Relaxed structures: R-3c AlF3(11-20) on P21/c HfO2(10-1)

1 cell of AlF3(11-20) on 1 of HfO2(10-1), with [1-10-1] along [010]; the film is strained by +4.7% and −4.2% in the plane and −1.0% along its normal. The learned potential PET-MAD placed the film on the substrate, for up to three pairs of terminations. DFT then relaxed up to 6 Å on each side of the interface, with the rest of the substrate held and the rest of the film rigid, and the same atoms of each slab alone.

The strained slab of R-3c AlF3(11-20) alone (16 Al and 48 F atoms), relaxed in r2SCAN+rVV10:
64
Lattice="5.1704 0 0 0 6.7011 0 0 0 33.6" pbc="T T F"
F 4.891 2.633 7.236
F 1.449 4.831 7.239
F 0.582 0.381 8.01
Al 0.505 2.078 8.571
Al 0.658 5.385 8.571
F 0.579 3.732 9.315
F 2.06 1.742 9.414
F 4.274 5.723 9.414
F 4.553 1.635 9.852
F 1.778 5.828 9.855
F 3.166 3.732 10.323
Al 3.135 2.059 10.857
Al 3.198 5.405 10.858
F 3.167 0.382 11.428
F 1.681 2.421 11.854
F 4.653 5.042 11.853
F 4.281 2.429 12.223
F 2.054 5.034 12.225
F 0.583 0.381 12.668
Al 0.581 2.056 13.232
Al 0.582 5.408 13.232
F 0.581 3.732 13.792
F 2.05 1.677 14.237
F 4.283 5.787 14.236
F 4.635 1.678 14.602
F 1.696 5.784 14.602
F 3.169 3.732 15.041
Al 3.167 2.057 15.606
Al 3.166 5.406 15.606
F 3.167 0.381 16.166
F 1.698 2.436 16.61
F 4.635 5.028 16.611
F 4.281 2.433 16.976
F 2.05 5.029 16.976
F 0.584 0.381 17.416
Al 0.581 2.056 17.98
Al 0.582 5.408 17.98
F 0.581 3.732 18.54
F 2.05 1.677 18.986
F 4.283 5.787 18.985
F 4.635 1.678 19.35
F 1.696 5.784 19.35
F 3.169 3.732 19.79
Al 3.167 2.057 20.354
Al 3.166 5.406 20.354
F 3.167 0.381 20.915
F 1.699 2.431 21.37
F 4.629 5.031 21.379
F 4.265 2.424 21.733
F 2.064 5.036 21.729
F 0.58 0.382 22.158
Al 0.546 2.059 22.729
Al 0.619 5.405 22.73
F 0.582 3.732 23.271
F 1.954 1.639 23.75
F 4.39 5.827 23.764
F 4.637 1.737 24.172
F 1.702 5.724 24.17
F 3.174 3.733 24.283
Al 3.088 2.08 25.02
Al 3.245 5.386 25.026
F 3.165 0.383 25.589
F 2.341 2.626 26.388
F 3.953 4.832 26.409
